Relaxed surfaces of CaSn4Te5 (R-3m)

Miller indices refer to the conventional cell with roughly a = 4.5 Å, c = 54.9 Å. A slab's termination, or an adsorbate's site, needn't be the most stable one. Unless it was free, the lattice is the bulk crystal's, which may come from another functional.

A (1 0 -1 10) slab (4 Ca, 16 Sn and 20 Te atoms), relaxed in r2SCAN+rVV10:
40
Lattice="4.4862 0 0 0 22.4765 0 0 0 24.5943" pbc="T T F"
Te 0 4.493 7.462
Te 0 9.008 7.516
Te 0 13.501 7.534
Te 0 22.453 7.512
Te 0 18.063 7.561
Sn 2.243 2.191 7.695
Sn 2.243 6.652 7.657
Sn 2.243 11.171 7.721
Sn 2.243 15.674 7.698
Ca 2.243 20.257 7.743
Sn 0 4.574 10.48
Sn 0 9.036 10.467
Sn 0 13.529 10.485
Sn 0 18.026 10.53
Te 2.243 6.755 10.595
Te 2.243 15.737 10.646
Te 2.243 2.233 10.668
Te 2.243 11.245 10.662
Ca 0 22.461 10.652
Te 2.243 20.243 10.831
Te 0 4.472 13.763
Te 0 0.006 13.926
Ca 2.243 2.254 13.942
Te 0 8.978 13.948
Te 0 13.47 13.932
Te 0 17.96 14
Sn 2.243 6.689 14.064
Sn 2.243 11.186 14.11
Sn 2.243 15.679 14.128
Sn 2.243 20.141 14.114
Sn 0 0.048 16.9
Ca 0 4.458 16.851
Sn 0 9.041 16.896
Sn 0 13.544 16.873
Sn 0 18.063 16.937
Te 2.243 6.652 17.033
Te 2.243 2.262 17.082
Te 2.243 11.214 17.06
Te 2.243 15.707 17.078
Te 2.243 20.222 17.133

A (10-17) slab (6 Ca, 24 Sn and 30 Te atoms), relaxed in r2SCAN+rVV10:
60
Lattice="4.4862 0 0 0 40.9712 0 0 0 25.4721" pbc="T T F"
Te 0 24.571 7.347
Sn 2.243 26.524 7.695
Te 0 29.225 8.05
Sn 0 6.518 8.41
Te 2.243 8.481 8.444
Sn 2.243 31.247 8.552
Te 0 33.693 8.945
Sn 0 10.975 8.968
Te 2.243 13.06 8.982
Ca 2.243 35.801 9.437
Ca 0 15.229 9.509
Te 2.243 17.401 9.592
Te 0 38.033 9.598
Sn 0 19.643 9.921
Sn 2.243 40.181 10.048
Te 2.243 21.925 10.123
Sn 0 24.064 10.192
Te 0 1.566 10.315
Te 2.243 26.397 10.701
Sn 2.243 3.484 10.873
Sn 0 28.532 10.872
Te 0 5.973 11.271
Sn 2.243 8.07 11.558
Te 2.243 30.862 11.579
Te 0 10.378 11.828
Sn 0 33.039 11.871
Sn 2.243 12.474 12.334
Te 2.243 35.302 12.52
Te 0 14.804 12.605
Ca 2.243 17.047 12.736
Ca 0 37.533 12.736
Te 0 19.29 12.867
Te 2.243 39.764 12.952
Sn 2.243 21.62 13.138
Sn 0 1.056 13.601
Te 0 23.717 13.644
Te 2.243 3.232 13.893
Sn 2.243 26.024 13.914
Te 0 28.121 14.201
Sn 0 5.563 14.6
Sn 2.243 30.61 14.599
Te 2.243 7.698 14.771
Te 0 32.529 15.157
Sn 0 10.03 15.28
Te 2.243 12.169 15.349
Sn 2.243 34.884 15.425
Sn 0 14.451 15.551
Te 2.243 16.693 15.88
Te 0 37.032 15.874
Ca 0 18.865 15.963
Ca 2.243 39.265 16.036
Te 0 0.401 16.527
Te 2.243 21.034 16.49
Sn 0 23.12 16.504
Sn 2.243 2.848 16.92
Te 2.243 25.613 17.028
Sn 0 27.576 17.062
Te 0 4.869 17.422
Sn 2.243 7.57 17.777
Te 0 9.523 18.125

A (0001) slab (2 Ca, 8 Sn and 10 Te atoms), relaxed in r2SCAN+rVV10 with the first 10 atoms held:
20
Lattice="4.4862 0 0 0 7.7702 0 0 0 33.3907" pbc="T T F"
Te 0 0 12.982
Te 2.243 3.885 12.982
Sn 0 2.59 14.801
Sn 2.243 6.475 14.801
Te 2.243 1.295 16.672
Te 0 5.18 16.672
Ca 0 0 18.517
Ca 2.243 3.885 18.517
Te 0 2.59 20.362
Te 2.243 6.475 20.362
Sn 0 0.081 7.867
Te 0 2.589 9.291
Te 2.243 6.466 9.293
Sn 2.243 1.369 10.967
Sn 0 5.246 11.344
Sn 0 5.087 22.027
Sn 2.243 1.211 22.437
Te 2.243 3.901 24.088
Te 0 7.764 24.116
Sn 0 2.51 25.507

A (2 1 -3 10) slab (8 Ca, 32 Sn and 40 Te atoms), relaxed in r2SCAN+rVV10:
80
Lattice="11.8692 0 0 1.6956 19.0116 0 0 0 24.974" pbc="T T F"
Te 6.73 1.423 7.53
Te 11.847 5.334 7.485
Te 5.115 9.094 7.541
Te 3.538 16.75 7.541
Te 10.245 12.893 7.594
Sn 9.245 3.467 7.702
Sn 2.423 7.218 7.744
Sn 7.558 10.961 7.786
Sn 12.664 14.79 7.798
Ca 5.91 18.674 7.858
Te 7.639 5.624 8.826
Te 2.509 1.927 8.949
Sn 10.222 7.392 8.911
Te 0.87 9.461 8.868
Sn 3.495 11.171 8.939
Te 6.011 13.208 8.886
Te 11.152 17.068 8.932
Sn 5.196 3.503 8.953
Sn 8.576 14.933 8.979
Ca 1.849 18.884 9.025
Sn 0.827 4.279 10.149
Te 10.173 2.218 10.24
Sn 5.864 8.089 10.205
Sn 10.976 11.842 10.232
Sn 4.21 15.718 10.205
Ca 7.612 0.343 10.303
Te 3.349 6.134 10.321
Te 8.461 9.903 10.385
Te 1.693 13.689 10.381
Te 6.79 17.478 10.516
Te 10.965 6.523 11.639
Sn 1.66 8.367 11.595
Te 5.93 2.647 11.733
Sn 8.46 4.661 11.658
Te 4.215 10.265 11.669
Sn 6.754 12.164 11.651
Te 9.308 14.077 11.731
Sn 11.919 15.944 11.664
Ca 3.368 0.776 11.778
Te 2.581 17.825 11.825
Te 1.658 3.077 13.149
Ca 11.045 1.114 13.196
Te 6.801 6.825 13.243
Te 10.178 18.255 13.241
Sn 4.19 4.957 13.31
Sn 9.355 8.738 13.324
Te 11.893 10.637 13.305
Te 5.143 14.379 13.335
Sn 7.648 16.241 13.316
Sn 2.579 12.535 13.38
Te 9.318 3.424 14.458
Te 2.546 7.213 14.593
Te 7.648 10.998 14.589
Ca 6.8 1.547 14.671
Sn 5.132 9.06 14.742
Te 12.759 14.768 14.653
Te 5.935 18.684 14.734
Sn 11.898 5.184 14.769
Sn 10.244 12.813 14.769
Sn 3.412 16.623 14.825
Ca 2.39 2.018 15.949
Te 4.956 3.834 16.042
Sn 7.532 5.969 15.995
Sn 12.613 9.731 16.035
Sn 10.912 17.399 16.021
Te 1.73 18.975 16.025
Te 10.097 7.694 16.088
Te 3.369 11.441 16.106
Sn 5.887 13.51 16.063
Te 8.469 15.278 16.148
Ca 10.199 2.228 17.116
Sn 3.444 6.112 17.176
Sn 8.551 9.941 17.188
Sn 1.816 13.684 17.23
Sn 6.864 17.435 17.272
Te 7.683 0.467 17.444
Te 0.701 4.152 17.433
Te 5.864 8.009 17.38
Te 10.994 11.808 17.433
Te 4.261 15.568 17.49
